Relaxed structures: C2F4

Hydrostatic pressure was applied to C2F4. The atoms and the lattice relaxed at each pressure.

C2F4 (P21/c), relaxed in rVV10 (our DFT code) (doubtful: two programs disagree under rVV10):
{"group": "P2_1/c", "cell": {"a": 4.438, "b": 6.019, "c": 6.261, "beta": 118.4}, "sites": [["C", "4e", 0.1197, 0.0289, 0.1106], ["F", "4e", 0.1012, 0.5191, 0.8124], ["F", "4e", 0.4022, 0.1417, 0.1537]]}

C2F4 (P21/c), relaxed in r2SCAN+D3(BJ) (our DFT code) (doubtful: two programs disagree under rVV10):
{"group": "P2_1/c", "cell": {"a": 4.406, "b": 6.002, "c": 6.254, "beta": 117.95}, "sites": [["C", "4e", 0.118, 0.0293, 0.1094], ["F", "4e", 0.0979, 0.5187, 0.8078], ["F", "4e", 0.3961, 0.1427, 0.1514]]}

C2F4 (P21/c), relaxed in PBEsol+D3(BJ) (GPAW):
{"group": "P2_1/c", "cell": {"a": 4.479, "b": 6.17, "c": 6.332, "beta": 118.17}, "sites": [["C", "4e", 0.1174, 0.028, 0.1094], ["F", "4e", 0.0992, 0.5228, 0.8058], ["F", "4e", 0.3911, 0.1405, 0.1517]]}

C2F4 (P21/c), relaxed in vdW-DF3-opt1 (Quantum ESPRESSO):
{"group": "P2_1/c", "cell": {"a": 4.421, "b": 5.93, "c": 6.235, "beta": 118.44}, "sites": [["C", "4e", 0.1201, 0.0292, 0.1112], ["F", "4e", 0.1001, 0.5187, 0.8127], ["F", "4e", 0.4039, 0.1421, 0.1547]]}

C2F4 (P21/c), relaxed in r2SCAN+rVV10 (our DFT code):
{"group": "P2_1/c", "cell": {"a": 4.345, "b": 5.899, "c": 6.163, "beta": 117.75}, "sites": [["C", "4e", 0.1195, 0.0299, 0.1107], ["F", "4e", 0.0986, 0.5178, 0.8121], ["F", "4e", 0.4017, 0.1445, 0.1523]]}

C2F4 (P21/c), relaxed in LDA (SIESTA):
{"group": "P2_1/c", "cell": {"a": 4.182, "b": 5.593, "c": 5.919, "beta": 116.37}, "sites": [["C", "4e", 0.124, 0.0315, 0.1164], ["F", "4e", 0.0928, 0.5183, 0.8248], ["F", "4e", 0.418, 0.1516, 0.1578]]}

C2F4 (P21/c), at 1 GPa, relaxed in HSE06+D3 (VASP):
{"group": "P2_1/c", "cell": {"a": 4.397, "b": 5.969, "c": 6.17, "beta": 118.64}, "sites": [["C", "4e", 0.1202, 0.0288, 0.1113], ["F", "4e", 0.1025, 0.5184, 0.8135], ["F", "4e", 0.4023, 0.1402, 0.1547]]}

C2F4 (P21/c), at 1 GPa, relaxed in rVV10 (our DFT code):
{"group": "P2_1/c", "cell": {"a": 4.357, "b": 5.857, "c": 6.13, "beta": 118.41}, "sites": [["C", "4e", 0.1221, 0.0295, 0.1128], ["F", "4e", 0.1027, 0.5183, 0.8188], ["F", "4e", 0.411, 0.1436, 0.1565]]}

C2F4 (P21/c), at 1 GPa, relaxed in r2SCAN+D3(BJ) (our DFT code):
{"group": "P2_1/c", "cell": {"a": 4.311, "b": 5.84, "c": 6.102, "beta": 117.9}, "sites": [["C", "4e", 0.1209, 0.03, 0.1118], ["F", "4e", 0.1004, 0.5178, 0.8153], ["F", "4e", 0.4059, 0.145, 0.154]]}

C2F4 (P21/c), at 1 GPa, relaxed in vdW-DF3-opt1 (Quantum ESPRESSO):
{"group": "P2_1/c", "cell": {"a": 4.335, "b": 5.774, "c": 6.107, "beta": 118.35}, "sites": [["C", "4e", 0.1228, 0.0298, 0.1131], ["F", "4e", 0.102, 0.5177, 0.819], ["F", "4e", 0.413, 0.1439, 0.1567]]}

C2F4 (P21/c), at 2 GPa, relaxed in rVV10 (our DFT code):
{"group": "P2_1/c", "cell": {"a": 4.303, "b": 5.746, "c": 6.051, "beta": 118.37}, "sites": [["C", "4e", 0.1239, 0.0299, 0.114], ["F", "4e", 0.104, 0.5176, 0.8228], ["F", "4e", 0.4171, 0.1446, 0.1578]]}

C2F4 (P21/c), at 2 GPa, relaxed in r2SCAN+D3(BJ) (our DFT code):
{"group": "P2_1/c", "cell": {"a": 4.259, "b": 5.724, "c": 6.019, "beta": 117.98}, "sites": [["C", "4e", 0.1227, 0.0305, 0.1133], ["F", "4e", 0.1016, 0.517, 0.8196], ["F", "4e", 0.4122, 0.1462, 0.1559]]}

C2F4 (P21/c), at 2 GPa, relaxed in vdW-DF3-opt1 (Quantum ESPRESSO):
{"group": "P2_1/c", "cell": {"a": 4.279, "b": 5.667, "c": 6.027, "beta": 118.28}, "sites": [["C", "4e", 0.1244, 0.0302, 0.1143], ["F", "4e", 0.1032, 0.5171, 0.8229], ["F", "4e", 0.4188, 0.1452, 0.1579]]}

C2F4 (P21/c), at 3 GPa, relaxed in HSE06+D3 (VASP):
{"group": "P2_1/c", "cell": {"a": 4.276, "b": 5.767, "c": 6.012, "beta": 118.36}, "sites": [["C", "4e", 0.1231, 0.0296, 0.1136], ["F", "4e", 0.1038, 0.5186, 0.8206], ["F", "4e", 0.4125, 0.1443, 0.1573]]}

C2F4 (P21/c), at 3 GPa, relaxed in rVV10 (our DFT code):
{"group": "P2_1/c", "cell": {"a": 4.262, "b": 5.663, "c": 5.992, "beta": 118.32}, "sites": [["C", "4e", 0.1251, 0.0302, 0.1148], ["F", "4e", 0.1048, 0.5171, 0.8256], ["F", "4e", 0.4215, 0.1455, 0.1586]]}

C2F4 (P21/c), at 3 GPa, relaxed in r2SCAN+D3(BJ) (our DFT code):
{"group": "P2_1/c", "cell": {"a": 4.215, "b": 5.641, "c": 5.956, "beta": 117.92}, "sites": [["C", "4e", 0.1241, 0.0307, 0.1142], ["F", "4e", 0.1027, 0.5165, 0.8227], ["F", "4e", 0.417, 0.1471, 0.1569]]}

C2F4 (P21/c), at 3 GPa, relaxed in vdW-DF3-opt1 (Quantum ESPRESSO):
{"group": "P2_1/c", "cell": {"a": 4.239, "b": 5.583, "c": 5.969, "beta": 118.21}, "sites": [["C", "4e", 0.1258, 0.0305, 0.1151], ["F", "4e", 0.1042, 0.5165, 0.8258], ["F", "4e", 0.4234, 0.1459, 0.1585]]}

C2F4 (P21/c), at 4 GPa, relaxed in rVV10 (our DFT code) (doubtful: two programs disagree under rVV10):
{"group": "P2_1/c", "cell": {"a": 4.231, "b": 5.591, "c": 5.947, "beta": 118.29}, "sites": [["C", "4e", 0.1262, 0.0305, 0.1155], ["F", "4e", 0.1055, 0.5166, 0.8278], ["F", "4e", 0.4253, 0.146, 0.1592]]}

C2F4 (P21/c), at 4 GPa, relaxed in r2SCAN+D3(BJ) (our DFT code) (doubtful: two programs disagree under rVV10):
{"group": "P2_1/c", "cell": {"a": 4.182, "b": 5.57, "c": 5.907, "beta": 117.89}, "sites": [["C", "4e", 0.1254, 0.0309, 0.1149], ["F", "4e", 0.1037, 0.5161, 0.8251], ["F", "4e", 0.4211, 0.1476, 0.1575]]}

C2F4 (P21/c), at 4 GPa, relaxed in PBEsol+D3(BJ) (GPAW):
{"group": "P2_1/c", "cell": {"a": 4.208, "b": 5.572, "c": 5.928, "beta": 118.09}, "sites": [["C", "4e", 0.1261, 0.0305, 0.1158], ["F", "4e", 0.1038, 0.5173, 0.8256], ["F", "4e", 0.4226, 0.1461, 0.1588]]}

C2F4 (P21/c), at 4 GPa, relaxed in vdW-DF3-opt1 (Quantum ESPRESSO):
{"group": "P2_1/c", "cell": {"a": 4.209, "b": 5.512, "c": 5.924, "beta": 118.24}, "sites": [["C", "4e", 0.1269, 0.0307, 0.1159], ["F", "4e", 0.1049, 0.516, 0.828], ["F", "4e", 0.4272, 0.1464, 0.1595]]}

C2F4 (P21/c), at 4 GPa, relaxed in r2SCAN+rVV10 (our DFT code):
{"group": "P2_1/c", "cell": {"a": 4.161, "b": 5.523, "c": 5.88, "beta": 117.84}, "sites": [["C", "4e", 0.1261, 0.0312, 0.1154], ["F", "4e", 0.104, 0.5155, 0.8266], ["F", "4e", 0.4237, 0.1482, 0.1577]]}

C2F4 (P21/c), at 4 GPa, relaxed in LDA (SIESTA):
{"group": "P2_1/c", "cell": {"a": 4.079, "b": 5.331, "c": 5.763, "beta": 116.98}, "sites": [["C", "4e", 0.1302, 0.0322, 0.1194], ["F", "4e", 0.1015, 0.5159, 0.8345], ["F", "4e", 0.4356, 0.1519, 0.1609]]}
